Relaxed surfaces of BaPtGe (P213)

Miller indices refer to the conventional cell with roughly a = 6.8 Å. A slab's termination, or an adsorbate's site, needn't be the most stable one. Unless it was free, the lattice is the bulk crystal's, which may come from another functional.

A (110) slab (12 Ba, 12 Ge and 12 Pt atoms), relaxed in r2SCAN:
36
Lattice="6.792 0 0 0 9.6053 0 0 0 29.9596" pbc="T T F"
Ba 0.963 0.354 8.134
Ba 2.398 5.78 8.943
Ge 4.395 8.664 8.856
Pt 0.556 3.303 9.484
Ge 5.637 4.978 9.839
Pt 6.16 7.332 9.79
Ge 2.533 2.355 10.442
Pt 2.809 9.536 10.476
Ba 5.787 1.318 11.366
Pt 4.035 4.003 11.385
Ge 1.048 8.081 11.371
Ba 4.338 7.222 12.467
Ba 0.959 4.809 12.7
Ba 2.464 1.072 13.782
Ge 4.48 3.915 13.783
Pt 0.638 8.08 13.78
Ge 5.738 0.007 14.66
Pt 6.188 2.413 14.653
Pt 2.792 4.791 15.307
Ge 2.342 7.197 15.299
Ge 1.084 3.289 16.176
Ba 5.86 6.132 16.178
Pt 4.034 8.73 16.18
Ba 4.355 2.395 17.259
Ba 0.942 9.587 17.492
Pt 0.639 3.201 18.575
Ba 2.391 5.886 18.594
Ge 4.444 8.728 18.588
Ge 5.929 4.849 19.518
Pt 6.205 7.274 19.483
Ge 2.241 2.226 20.12
Pt 2.764 9.477 20.169
Pt 3.952 3.901 20.476
Ba 5.794 1.424 21.017
Ge 0.999 8.146 21.103
Ba 4.359 6.85 21.825

A (210) slab (16 Ba, 16 Ge and 16 Pt atoms), relaxed in r2SCAN:
48
Lattice="6.792 0 0 0 15.1874 0 0 0 27.3969" pbc="T T F"
Ge 0.912 5.858 8.638
Pt 0.734 11.333 8.747
Ba 2.495 13.799 8.697
Pt 2.499 7.68 8.772
Ba 0.905 2.49 8.875
Ge 2.737 10.043 9
Ba 5.922 8.772 9.245
Ge 5.702 12.828 9.208
Ba 4.238 4.988 9.39
Ge 4.389 1.511 9.518
Pt 6.118 15.061 9.978
Pt 4.174 11.372 10.425
Pt 0.56 5.276 10.95
Pt 2.727 1.779 11.279
Ge 1.032 0.064 11.702
Ba 2.505 7.819 11.843
Ba 0.988 11.691 11.895
Ge 2.299 4.03 12.104
Ge 5.744 6.551 12.256
Ba 4.324 14.127 12.472
Ba 5.796 2.765 12.569
Ge 4.481 10.522 12.66
Pt 6.208 8.827 12.996
Pt 4.017 5.225 13.395
Pt 0.621 14.519 14.002
Pt 2.812 10.916 14.401
Ge 1.085 9.221 14.737
Ba 2.4 1.791 14.828
Ba 0.928 5.616 14.925
Ge 2.348 13.192 15.141
Ge 5.695 0.526 15.293
Ba 4.384 8.052 15.502
Ba 5.901 11.925 15.554
Ge 4.428 4.492 15.695
Pt 6.123 2.777 16.118
Pt 3.956 14.467 16.447
Pt 0.778 8.372 16.972
Pt 2.722 4.682 17.419
Ge 0.993 3.045 17.879
Ba 0.842 14.755 18.007
Ge 2.306 6.915 18.189
Ba 2.526 10.972 18.152
Ge 6.133 9.7 18.397
Ba 4.301 2.066 18.522
Pt 5.895 12.064 18.625
Ba 5.891 5.945 18.7
Pt 4.13 8.411 18.65
Ge 4.308 13.885 18.759

A (100) slab (8 Ba, 8 Ge and 8 Pt atoms), relaxed in r2SCAN:
24
Lattice="6.792 0 0 0 6.792 0 0 0 28.1475" pbc="T T F"
Ba 2.357 5.78 8.043
Ge 1.242 2.57 8.296
Pt 6.667 0.623 8.427
Ge 5.564 5.656 9.628
Ba 4.395 2.437 9.692
Pt 0.579 4.074 10.051
Pt 3.911 6.163 11.311
Ba 0.888 0.959 11.571
Ge 2.249 4.453 11.757
Ge 4.424 1.067 12.98
Ba 5.777 4.323 13.163
Pt 2.715 2.759 13.444
Pt 6.111 0.637 14.704
Ba 2.381 5.865 14.985
Ge 1.028 2.329 15.167
Ge 5.645 5.735 16.39
Ba 4.284 2.437 16.576
Pt 0.515 4.025 16.836
Pt 3.975 6.114 18.096
Ba 0.999 0.959 18.456
Ge 2.168 4.532 18.519
Pt 3.271 2.773 19.72
Ge 4.638 0.826 19.851
Ba 5.753 4.408 20.104

A (201) slab (16 Ba, 16 Ge and 16 Pt atoms), relaxed in r2SCAN:
48
Lattice="6.792 0 0 0 15.1874 0 0 0 27.3852" pbc="T T F"
Ge 4.375 15.028 8.076
Ge 2.484 3.51 8.361
Ba 2.181 12.462 8.632
Ba 4.344 8.681 8.735
Pt 2.745 1.244 9.042
Pt 3.95 5.302 8.957
Ba 5.91 2.737 9.203
Pt 6.134 13.941 9.263
Ba 0.998 6.474 9.692
Pt 0.5 9.909 9.738
Ge 5.592 11.646 9.819
Ge 1.061 0.073 10.362
Ge 4.625 6.097 11.083
Ge 2.33 9.546 11.269
Pt 3.976 11.302 11.603
Ba 4.336 14.778 11.672
Ba 2.525 3.3 11.864
Pt 2.792 7.32 12.146
Pt 6.259 4.825 12.323
Ba 5.917 8.867 12.576
Ba 0.927 12.566 12.601
Pt 0.668 0.822 12.656
Ge 5.782 2.551 13.012
Ge 1.1 6.184 13.511
Ge 4.496 12.041 13.874
Ge 2.386 0.486 14.373
Pt 4.064 2.216 14.729
Ba 4.323 5.659 14.784
Ba 2.521 9.358 14.81
Pt 2.863 13.4 15.062
Pt 6.188 10.905 15.239
Ba 5.921 14.925 15.521
Ba 0.94 3.446 15.713
Pt 0.58 6.923 15.782
Ge 5.726 8.679 16.116
Ge 1.229 12.128 16.302
Ge 4.457 2.965 17.023
Ge 2.196 6.579 17.567
Pt 3.896 8.316 17.647
Ba 4.394 11.751 17.693
Pt 2.738 4.284 18.122
Ba 2.514 0.3 18.182
Pt 6.141 1.794 18.343
Pt 0.554 12.923 18.428
Ba 0.948 9.543 18.65
Ba 5.577 5.762 18.753
Ge 5.88 14.715 19.024
Ge 0.979 3.197 19.309
